Relaxed surfaces of UAl4 (Imma)

Miller indices refer to the conventional cell with roughly a = 4.4 Å, b = 6.3 Å, c = 13.7 Å. A slab's termination, or an adsorbate's site, needn't be the most stable one. Unless it was free, the lattice is the bulk crystal's, which may come from another functional.

A (101) slab (16 Al and 4 U atoms, net moment 0.6 μB), relaxed in RPBE with the first 10 atoms held:
20
Lattice="6.2529 0 0 -3.1265 7.3051 0 0 0 23.0005" pbc="T T F"
Al -0.192 6.696 6.709
Al 3.319 6.696 6.709
Al 0.095 2.078 7.196
Al 3.031 2.078 7.196
Al 1.563 4.434 7.989
U -1.563 4.459 8.175
Al 1.563 0.133 9.029
U 4.69 0.124 9.034
Al 0.157 2.648 9.833
Al 2.969 2.648 9.833
Al 0.007 5.291 10.678
Al 3.119 5.291 10.678
Al 0.1 0.629 11.505
Al 3.027 0.629 11.505
Al 1.563 3.063 12.275
U 4.69 3.154 12.315
U 1.563 6.068 13.22
Al -1.563 6.233 13.164
Al 0.162 1.258 14.071
Al 2.965 1.258 14.071

A (101) slab (16 Al and 4 U atoms, net moment 0.6 μB), relaxed in RPBE with the first 10 atoms held:
20
Lattice="6.2529 0 0 -3.1265 7.3051 0 0 0 23.0005" pbc="T T F"
Al 0.164 1.247 6.431
Al 2.963 1.247 6.431
U 1.563 6.075 7.297
Al -1.563 6.205 7.322
Al 1.563 3.063 8.223
U 4.69 3.128 8.195
Al 0.157 0.616 8.997
Al 2.969 0.616 8.997
Al 0 5.284 9.833
Al 3.126 5.284 9.833
Al 0.15 2.626 10.688
Al 2.977 2.626 10.688
Al 1.563 0.155 11.391
U 4.69 0.122 11.496
U -1.563 4.468 12.323
Al 1.563 4.436 12.513
Al 0.095 2.089 13.321
Al 3.032 2.089 13.321
Al -0.208 6.712 13.783
Al 3.335 6.712 13.783

A (101) slab with Cl added as an adsorbate (16 Al, 1 Cl and 4 U atoms, net moment 0.3 μB), relaxed in RPBE with the first 10 atoms held:
21
Lattice="6.2529 0 0 -3.1265 7.3051 0 0 0 23.0005" pbc="T T F"
Al -0.192 6.696 6.709
Al 3.319 6.696 6.709
Al 0.095 2.078 7.196
Al 3.031 2.078 7.196
Al 1.563 4.434 7.989
U -1.563 4.459 8.175
Al 1.563 0.133 9.029
U 4.69 0.124 9.034
Al 0.157 2.648 9.833
Al 2.969 2.648 9.833
Al 0.012 5.294 10.696
Al 3.115 5.294 10.696
Al 0.075 0.626 11.513
Al 3.051 0.626 11.513
Al 1.563 3.066 12.248
U 4.69 3.155 12.322
Al -1.563 6.252 13.086
U 1.563 6.034 13.377
Al 0.191 1.295 14.073
Al 2.936 1.295 14.073
Cl 1.563 5.353 15.829

A (101) slab with OH added as an adsorbate (16 Al, 1 H, 1 O and 4 U atoms, net moment 0.1 μB), relaxed in RPBE with the first 10 atoms held:
22
Lattice="6.2529 0 0 -3.1265 7.3051 0 0 0 23.0005" pbc="T T F"
Al -0.192 6.696 6.709
Al 3.319 6.696 6.709
Al 0.095 2.078 7.196
Al 3.031 2.078 7.196
Al 1.563 4.434 7.989
U -1.563 4.459 8.175
Al 1.563 0.133 9.029
U 4.69 0.124 9.034
Al 0.157 2.648 9.833
Al 2.969 2.648 9.833
Al 0.01 5.297 10.696
Al 3.117 5.297 10.696
Al 0.078 0.624 11.514
Al 3.048 0.624 11.514
Al 1.564 3.068 12.241
U 4.69 3.157 12.311
Al -1.563 6.254 13.096
U 1.563 6.03 13.394
Al 0.19 1.31 14.063
Al 2.937 1.31 14.063
O 1.558 5.367 15.346
H 1.558 4.888 16.187

A (101) slab with OH added as an adsorbate (16 Al, 1 H, 1 O and 4 U atoms, net moment 0.4 μB), relaxed in RPBE with the first 10 atoms held:
22
Lattice="6.2529 0 0 -3.1265 7.3051 0 0 0 23.0005" pbc="T T F"
Al -0.192 6.696 6.709
Al 3.319 6.696 6.709
Al 0.095 2.078 7.196
Al 3.031 2.078 7.196
Al 1.563 4.434 7.989
U -1.563 4.459 8.175
Al 1.563 0.133 9.029
U 4.69 0.124 9.034
Al 0.157 2.648 9.833
Al 2.969 2.648 9.833
Al -0.002 5.295 10.683
Al 3.128 5.295 10.683
Al 0.142 0.633 11.521
Al 2.984 0.633 11.521
Al 1.563 3.067 12.244
U 4.69 3.118 12.287
Al -1.563 6.164 13.146
U 1.563 6.063 13.187
Al 0.049 1.191 14.123
Al 3.077 1.191 14.123
O 1.563 1.521 15.288
H 1.563 2.446 15.602

A (101) slab with OH added as an adsorbate (16 Al, 1 H, 1 O and 4 U atoms, net moment 0.3 μB), relaxed in RPBE with the first 10 atoms held:
22
Lattice="6.2529 0 0 -3.1265 7.3051 0 0 0 23.0005" pbc="T T F"
Al -0.192 6.696 6.709
Al 3.319 6.696 6.709
Al 0.095 2.078 7.196
Al 3.031 2.078 7.196
Al 1.563 4.434 7.989
U -1.563 4.459 8.175
Al 1.563 0.133 9.029
U 4.69 0.124 9.034
Al 0.157 2.648 9.833
Al 2.969 2.648 9.833
Al -0.004 5.298 10.679
Al 3.12 5.308 10.683
Al 3.026 0.627 11.5
Al 0.08 0.653 11.59
Al 1.549 3.137 12.159
U 4.662 3.151 12.329
Al -1.547 6.21 13.044
U 1.552 6.045 13.309
Al 2.722 1.406 14.031
Al 0.003 1.227 14.258
O 2.402 7.074 15.295
H 4.862 0.066 15.94
